RbWAs2F (P4/mmm)

This crystal was built from RbWN2F (P4/mmm; itself a randomly generated crystal) by replacing N by As.

Method
r2SCAN: meta-GGA DFT (VASP), gave the structure
PBE: plane-wave DFT (Quantum ESPRESSO), relaxed for itself
PET-MAD-S 1.6: machine-learned potential, relaxed for itself
optB86b-vdW: plane-wave DFT (VASP), relaxed for itself

Computing times, on virtual CPUs of a shared server
Method | k-points | One run
r2SCAN (VASP) | 9×9×8 | not given
r2SCAN (GPAW) | 9×9×8 | 4 min on 8 CPUs
PBE (Quantum ESPRESSO) | 9×9×8 | not given
optB86b-vdW (VASP) | 9×9×8 | not given
PET-MAD-S 1.6 | n/a | under 1 s on 1 CPU
One run is the wall time to compute the 5-atom cell from scratch, at fixed geometry with those k-points, plus any analysis of its bands, orbitals and charges, which differs between methods.

The cell's proportions changed by 23% as it relaxed. A machine-learned potential finds that this structure, once disturbed, distorts and gains at least 248 meV per atom. The density of states is a broadened average over interpolated bands, and can be 20% or more from the value at the Fermi level itself.

Structure
The crystal is tetragonal (P4/mmm). Its primitive cell in POSCAR format:
RbWAs2F
1.0
4.9134 0 0
0 4.9134 0
0 0 4.474
As F Rb W
2 1 1 1
Direct
0 0.5 0
0.5 0 0
0 0 0.5
0.5 0.5 0.5
0 0 0

Properties
Method | Formation energy (eV/atom) | Volume per atom (Å³) | Density of states at E_F (states/eV per atom)
r2SCAN | −0.577 | 21.60 | 0.55
PBE | −0.442 | 22.08 | 0.58
PET-MAD-S 1.6 | −0.589 | 21.44 | n/a
optB86b-vdW | −0.510 | 21.51 | 0.57

It has no band gap in r2SCAN, and the states at the Fermi level are mainly W d and As p.

Stability
At 0 K, PET-MAD-S 1.6 finds almost no stiffness against one strain.